Relaxed structures: Ti3Pt2Zn

In Ti3Pt2Zn, one Ti atom in 12 (next to 4 Pt, 4 Ti and 4 Zn) was replaced by V, Zr or Hf. All runs used one cell of 24 atoms, in which the atoms and the lattice relaxed.

Ti3Pt2Zn (Pmma), spin-polarized, relaxed in PBEsol:
{"group": "Pmma", "cell": {"a": 13.469, "b": 2.802, "c": 4.737}, "sites": [["Pt", "4j", 0.0879, 0.5, 0.1627], ["Ti", "2e", 0.25, 0, 0.0104], ["Ti", "4i", 0.0808, 0, 0.6585], ["Zn", "2f", 0.25, 0.5, 0.5085]]}

Ti3Pt2Zn (Pmma), spin-polarized, relaxed in HISS (doubtful):
{"group": "Pmma", "cell": {"a": 13.634, "b": 2.795, "c": 4.815}, "sites": [["Pt", "4j", 0.0884, 0.5, 0.1598], ["Ti", "2e", 0.25, 0, 0.0094], ["Ti", "4i", 0.0796, 0, 0.6653], ["Zn", "2f", 0.25, 0.5, 0.5026]]}

V substituting for Ti (next to 4 Pt, 4 Ti and 4 Zn) in Ti3Pt2Zn (Pmma), 1 in 12, spin-polarized, relaxed in PBEsol:
{"group": "Amm2", "cell": {"a": 13.447, "b": 5.571, "c": 9.481}, "sites": [["Pt", "8f", 0.1609, 0.2482, 0.083], ["Pt", "8f", 0.3373, 0.2496, 0.9197], ["Ti", "2a", 0, 0, 0.5028], ["Ti", "2b", 0.5, 0, 0.4935], ["Ti", "2b", 0.5, 0, 0.9953], ["Ti", "4c", 0.1645, 0, 0.8332], ["Ti", "4c", 0.1698, 0, 0.3319], ["Ti", "4c", 0.3278, 0, 0.672], ["Ti", "4c", 0.3304, 0, 0.1715], ["V", "2a", 0, 0, 0.991], ["Zn", "4d", 0, 0.2412, 0.2489], ["Zn", "4e", 0.5, 0.2481, 0.7457]]}

V substituting for Ti (next to 4 Pt, 4 Ti and 4 Zn) in Ti3Pt2Zn (Pmma), 1 in 12, spin-polarized, relaxed in HSE06 (doubtful):
{"group": "Amm2", "cell": {"a": 13.621, "b": 5.604, "c": 9.606}, "sites": [["Pt", "8f", 0.1611, 0.249, 0.0824], ["Pt", "8f", 0.3384, 0.2494, 0.9188], ["Ti", "2a", 0, 0, 0.5116], ["Ti", "2b", 0.5, 0, 0.4918], ["Ti", "2b", 0.5, 0, 0.9943], ["Ti", "4c", 0.1694, 0, 0.8355], ["Ti", "4c", 0.1722, 0, 0.3343], ["Ti", "4c", 0.328, 0, 0.6666], ["Ti", "4c", 0.3289, 0, 0.1673], ["V", "2a", 0, 0, 0.9944], ["Zn", "4d", 0, 0.2402, 0.2523], ["Zn", "4e", 0.5, 0.249, 0.7455]]}

V substituting for Ti (next to 4 Pt, 4 Ti and 4 Zn) in Ti3Pt2Zn (Pmma), 1 in 12, spin-polarized, relaxed in HISS (doubtful):
{"group": "Amm2", "cell": {"a": 13.621, "b": 5.602, "c": 9.609}, "sites": [["Pt", "8f", 0.161, 0.2493, 0.0812], ["Pt", "8f", 0.3386, 0.2492, 0.919], ["Ti", "2a", 0, 0, 0.5153], ["Ti", "2b", 0.5, 0, 0.4889], ["Ti", "2b", 0.5, 0, 0.9962], ["Ti", "4c", 0.1709, 0, 0.8346], ["Ti", "4c", 0.1717, 0, 0.3344], ["Ti", "4c", 0.327, 0, 0.6664], ["Ti", "4c", 0.3295, 0, 0.1673], ["V", "2a", 0, 0, 0.9939], ["Zn", "4d", 0, 0.241, 0.2529], ["Zn", "4e", 0.5, 0.245, 0.7468]]}

Zr substituting for Ti (next to 4 Pt, 4 Ti and 4 Zn) in Ti3Pt2Zn (Pmma), 1 in 12, spin-polarized, relaxed in PBEsol:
{"group": "Amm2", "cell": {"a": 13.542, "b": 5.639, "c": 9.52}, "sites": [["Pt", "8f", 0.1666, 0.2472, 0.582], ["Pt", "8f", 0.3394, 0.2493, 0.4185], ["Ti", "2a", 0, 0, 0.505], ["Ti", "2b", 0.5, 0, 0.4967], ["Ti", "2b", 0.5, 0, 0.9937], ["Ti", "4c", 0.1687, 0, 0.3291], ["Ti", "4c", 0.1742, 0, 0.8258], ["Ti", "4c", 0.3313, 0, 0.1711], ["Ti", "4c", 0.3337, 0, 0.6719], ["Zn", "4d", 0, 0.2453, 0.7542], ["Zn", "4e", 0.5, 0.247, 0.2462], ["Zr", "2a", 0, 0, 0.0059]]}

Zr substituting for Ti (next to 4 Pt, 4 Ti and 4 Zn) in Ti3Pt2Zn (Pmma), 1 in 12, spin-polarized, relaxed in HSE06 (doubtful):
{"group": "Amm2", "cell": {"a": 13.743, "b": 5.65, "c": 9.648}, "sites": [["Pt", "8f", 0.1661, 0.247, 0.5812], ["Pt", "8f", 0.3401, 0.2496, 0.4188], ["Ti", "2a", 0, 0, 0.5079], ["Ti", "2b", 0.5, 0, 0.4884], ["Ti", "2b", 0.5, 0, 0.989], ["Ti", "4c", 0.1711, 0, 0.3319], ["Ti", "4c", 0.1759, 0, 0.8301], ["Ti", "4c", 0.3298, 0, 0.1677], ["Ti", "4c", 0.3314, 0, 0.6676], ["Zn", "4d", 0, 0.2409, 0.7598], ["Zn", "4e", 0.5, 0.2495, 0.242], ["Zr", "2a", 0, 0, 0.0163]]}

Hf substituting for Ti (next to 4 Pt, 4 Ti and 4 Zn) in Ti3Pt2Zn (Pmma), 1 in 12, spin-polarized, relaxed in PBEsol:
{"group": "Amm2", "cell": {"a": 13.517, "b": 5.644, "c": 9.509}, "sites": [["Hf", "2a", 0, 0, 0.0086], ["Pt", "8f", 0.1656, 0.2473, 0.5814], ["Pt", "8f", 0.3392, 0.2494, 0.4186], ["Ti", "2a", 0, 0, 0.5039], ["Ti", "2b", 0.5, 0, 0.4965], ["Ti", "2b", 0.5, 0, 0.9941], ["Ti", "4c", 0.1691, 0, 0.3283], ["Ti", "4c", 0.1739, 0, 0.8261], ["Ti", "4c", 0.3313, 0, 0.1712], ["Ti", "4c", 0.3335, 0, 0.6714], ["Zn", "4d", 0, 0.2431, 0.7553], ["Zn", "4e", 0.5, 0.2475, 0.2463]]}

Hf substituting for Ti (next to 4 Pt, 4 Ti and 4 Zn) in Ti3Pt2Zn (Pmma), 1 in 12, spin-polarized, relaxed in HSE06 (doubtful):
{"group": "Amm2", "cell": {"a": 13.719, "b": 5.653, "c": 9.638}, "sites": [["Hf", "2a", 0, 0, 0.0167], ["Pt", "8f", 0.1654, 0.2473, 0.5811], ["Pt", "8f", 0.3399, 0.2496, 0.4191], ["Ti", "2a", 0, 0, 0.5079], ["Ti", "2b", 0.5, 0, 0.4882], ["Ti", "2b", 0.5, 0, 0.9887], ["Ti", "4c", 0.1712, 0, 0.3318], ["Ti", "4c", 0.1754, 0, 0.8301], ["Ti", "4c", 0.33, 0, 0.1676], ["Ti", "4c", 0.3309, 0, 0.6679], ["Zn", "4d", 0, 0.2408, 0.7598], ["Zn", "4e", 0.5, 0.2497, 0.2419]]}

Hf substituting for Ti (next to 4 Pt, 4 Ti and 4 Zn) in Ti3Pt2Zn (Pmma), 1 in 12, spin-polarized, relaxed in HISS (doubtful):
{"group": "Amm2", "cell": {"a": 13.705, "b": 5.638, "c": 9.659}, "sites": [["Hf", "2a", 0, 0, 0.0112], ["Pt", "8f", 0.1647, 0.2476, 0.5797], ["Pt", "8f", 0.3399, 0.2497, 0.42], ["Ti", "2a", 0, 0, 0.5049], ["Ti", "2b", 0.5, 0, 0.4957], ["Ti", "2b", 0.5, 0, 0.9914], ["Ti", "4c", 0.1708, 0, 0.3317], ["Ti", "4c", 0.1743, 0, 0.8301], ["Ti", "4c", 0.3307, 0, 0.1674], ["Ti", "4c", 0.3316, 0, 0.6674], ["Zn", "4d", 0, 0.2419, 0.7546], ["Zn", "4e", 0.5, 0.2476, 0.2477]]}
